Relaxed crystal structures

Li3Pr2(BO3)3 (P21/c), relaxed in r2SCAN:
{"group": "P2_1/c", "cell": {"a": 5.819, "b": 14.176, "c": 9.402, "beta": 113.12}, "sites": [["Li", "4e", 0.081, 0.2148, 0.2901], ["Li", "4e", 0.0765, 0.6661, 0.0044], ["Li", "4e", 0.4459, 0.1108, 0.292], ["Pr", "4e", 0.1538, 0.0026, 0.8404], ["Pr", "4e", 0.4415, 0.6643, 0.8083], ["B", "4e", 0.1163, 0.1641, 0.0289], ["B", "4e", 0.2363, 0.0142, 0.4864], ["B", "4e", 0.3857, 0.6771, 0.4833], ["O", "4e", -0.008, 0.6698, 0.63], ["O", "4e", 0.1733, 0.5657, 0.8955], ["O", "4e", 0.1666, 0.0753, 0.0937], ["O", "4e", 0.1775, 0.2427, 0.1216], ["O", "4e", 0.1894, 0.1018, 0.4186], ["O", "4e", 0.2871, 0.6698, 0.3241], ["O", "4e", 0.3473, 0.006, 0.645], ["O", "4e", 0.4072, 0.7377, 0.0561], ["O", "4e", 0.4545, 0.595, 0.569]]}

LiPr2SbO6 (P21/c), relaxed in r2SCAN:
{"group": "P2_1/n", "cell": {"a": 5.557, "b": 5.783, "c": 7.908, "beta": 89.38}, "sites": [["Li", "2c", 0, 0.5, 0], ["Sb", "2b", 0.5, 0, 0], ["Pr", "4e", 0.9849, 0.0579, 0.2488], ["O", "4e", 0.0952, 0.4693, 0.2589], ["O", "4e", 0.6886, 0.2841, 0.0523], ["O", "4e", 0.2124, 0.1913, 0.953]]}

LiPr2TaO6 (P21/c), relaxed in r2SCAN:
{"group": "P2_1/n", "cell": {"a": 5.557, "b": 5.815, "c": 7.888, "beta": 89.31}, "sites": [["Li", "2c", 0, 0.5, 0], ["Ta", "2b", 0.5, 0, 0], ["Pr", "4e", 0.9856, 0.0608, 0.2481], ["O", "4e", 0.0993, 0.4658, 0.2588], ["O", "4e", 0.6838, 0.2851, 0.0548], ["O", "4e", 0.2101, 0.1868, 0.9521]]}

LiPrSiO4 (I-4), relaxed in r2SCAN:
{"group": "I-4", "cell": {"a": 5.146, "c": 6.375}, "sites": [["Si", "2a", 0, 0, 0], ["Pr", "2b", 0, 0, 0.5], ["Li", "2c", 0, 0.5, 0.25], ["O", "8g", 0.1653, 0.2004, 0.1475]]}

Li2PrAlO4 (I-42m), relaxed in r2SCAN:
{"group": "I-42m", "cell": {"a": 5.184, "c": 6.547}, "sites": [["Al", "2a", 0, 0, 0], ["Pr", "2b", 0, 0, 0.5], ["Li", "4d", 0, 0.5, 0.25], ["O", "8i", 0.1991, 0.1991, 0.1532]]}

Li2PrBO4 (I-42m), relaxed in r2SCAN:
{"group": "I-42m", "cell": {"a": 4.995, "c": 6.213}, "sites": [["B", "2a", 0, 0, 0], ["Pr", "2b", 0, 0, 0.5], ["Li", "4d", 0, 0.5, 0.25], ["O", "8i", 0.1744, 0.1744, 0.1379]]}

Li4Pr2BeSiO8 (P-42m), relaxed in r2SCAN:
{"group": "P-42m", "cell": {"a": 5.119, "c": 6.375}, "sites": [["Be", "1a", 0, 0, 0], ["Si", "1b", 0.5, 0.5, 0.5], ["Pr", "1c", 0, 0, 0.5], ["Pr", "1d", 0.5, 0.5, 0], ["Li", "4m", 0, 0.5, 0.2333], ["O", "4n", 0.1918, 0.1918, 0.1521], ["O", "4n", 0.6861, 0.6861, 0.6451]]}

Li3Pr3W2O12 (Ia-3d), relaxed in r2SCAN:
{"group": "Ia-3d", "cell": {"a": 12.564}, "sites": [["W", "16a", 0, 0, 0], ["Pr", "24c", 0.125, 0, 0.25], ["Li", "24d", 0.375, 0, 0.25], ["O", "96h", -0.0291, 0.0505, 0.142]]}

LiPrSi2O6 (C2/c), relaxed in r2SCAN:
{"group": "C2/c", "cell": {"a": 9.949, "b": 9.295, "c": 5.178, "beta": 104.95}, "sites": [["Li", "4e", 0, 0.9273, 0.25], ["Pr", "4e", 0, 0.2906, 0.25], ["Si", "8f", 0.2803, 0.092, 0.2149], ["O", "8f", 0.1154, 0.0887, 0.14], ["O", "8f", 0.3543, 0.2418, 0.3078], ["O", "8f", 0.3474, 0.0189, 0.9794]]}

Li2PrAlO4 (I-42m), relaxed in LDA:
{"group": "I-42m", "cell": {"a": 5.125, "c": 6.409}, "sites": [["Al", "2a", 0, 0, 0], ["Pr", "2b", 0, 0, 0.5], ["Li", "4d", 0, 0.5, 0.25], ["O", "8i", 0.1999, 0.1999, 0.1565]]}
